Relaxed structures from a DFT study of the aqueous cleavage of the Si-Si bond of SiH3-SiH3 (a cluster model of silicon) by HF2⁻; 3 further explicit waters

They can include metastable forms and fragments. Learned potentials proposed many of the starting structures.

The reactants' complex (2 F, 13 H, 3 O and 2 Si atoms, charge -1, singlet), relaxed in B3LYP-D4 in a continuum of water:
20
pbc="F F F"
Si -0.171 -1.556 -1.373
Si 1.36 -0.181 -2.503
F -2.704 0.428 1.263
F -1.534 -0.565 2.953
O 1.104 -0.513 2.623
O 1.414 1.645 0.843
O -1.168 2.048 -0.187
H 0.155 -2.984 -1.632
H -0.131 -1.322 0.09
H -1.551 -1.296 -1.862
H 0.934 1.242 -2.466
H 1.451 -0.603 -3.927
H 2.713 -0.292 -1.898
H -2.123 -0.07 2.105
H 1.328 -1.318 2.132
H 0.124 -0.563 2.748
H 0.52 1.772 0.455
H 1.314 0.883 1.455
H -1.764 1.43 0.302
H -1.272 1.816 -1.122

The products' complex (2 F, 13 H, 3 O and 2 Si atoms, charge -1, singlet), relaxed in B3LYP-D4 in a continuum of water:
20
pbc="F F F"
Si -0.085 0.047 -2.459
Si 0.569 2.171 1.011
F 0.149 1.288 -3.66
F -0.332 -1.279 -1.171
O -0.24 -1.385 2.708
O 1.623 -1.815 0.613
O -2.237 -1.046 0.727
H 0.13 -1.044 -3.444
H -1.463 0.507 -2.154
H 1.056 0.535 -1.643
H 1.656 1.169 1.115
H 0.426 2.876 2.31
H 0.906 3.161 -0.043
H 0.491 -1.547 2.073
H -1.011 -1.244 2.117
H -0.708 1.503 0.673
H 0.956 -1.616 -0.083
H 2.22 -1.051 0.601
H -1.587 -1.111 -0.009
H -2.52 -0.119 0.719

An intermediate (2 F, 13 H, 3 O and 2 Si atoms, charge -1, singlet), relaxed in B3LYP-D4 in a continuum of water:
20
pbc="F F F"
Si -0.951 -1.429 -0.389
Si -2.797 0.085 -0.909
F 2.555 0.698 -1.275
F 0.577 -2.503 0.03
O 1.237 0.892 2.233
O 0.558 2.227 -0.095
O 2.511 -0.838 0.554
H -0.846 -0.917 1.007
H -0.114 -0.856 -1.482
H -1.693 -2.696 -0.636
H -2.35 1.525 -0.818
H -4.002 0.047 -0.009
H -3.383 -0.001 -2.291
H 2.553 -0.004 -0.49
H 0.457 0.431 2.578
H 0.899 1.413 1.463
H 1.187 1.73 -0.659
H -0.324 2.008 -0.438
H 2.106 -0.279 1.27
H 1.821 -1.533 0.358

An intermediate (2 F, 13 H, 3 O and 2 Si atoms, charge -1, singlet), relaxed in B3LYP-D4 in a continuum of water:
20
pbc="F F F"
Si 1.355 1.569 -0.532
Si -2.153 0.319 -2.216
F 1.848 2.155 -2.008
F -0.492 -2.844 0.851
O 1.757 -1.776 1.971
O 0.588 0.641 1.62
O -1.632 -0.766 0.827
H 1.325 0.117 -0.771
H 0.055 2.236 -0.353
H 2.435 2.043 0.355
H -2.677 1.745 -2.376
H -3.01 -0.315 -3.312
H -0.884 0.497 -3.048
H 2.516 -1.888 1.378
H 1.023 -2.271 1.544
H -0.945 -0.136 1.159
H 0.656 1.225 2.391
H 1.106 -0.179 1.839
H -1.032 -1.912 0.814
H -1.836 -0.461 -0.134

An intermediate (2 F, 13 H, 3 O and 2 Si atoms, charge -1, singlet), relaxed in B3LYP-D4 in a continuum of water:
20
pbc="F F F"
Si 2.477 0.122 -0.637
Si -1.734 1.214 -1.353
F 2.677 1.165 -2.011
F 2.276 -1.012 0.857
O -1.305 -1.958 -0.601
O -1.019 0.803 2.242
O -0.063 -1.501 1.562
H 1.874 -0.964 -1.448
H 1.598 1.085 0.07
H 3.932 0.099 -0.343
H -1.562 2.07 -0.087
H -3.005 1.911 -1.833
H -0.749 2.002 -2.208
H -1.474 -1.007 -0.931
H -0.712 -2.35 -1.264
H -0.454 -0.609 1.872
H -1.251 1.24 1.395
H -1.854 0.751 2.735
H 0.91 -1.32 1.304
H -0.562 -1.739 0.678
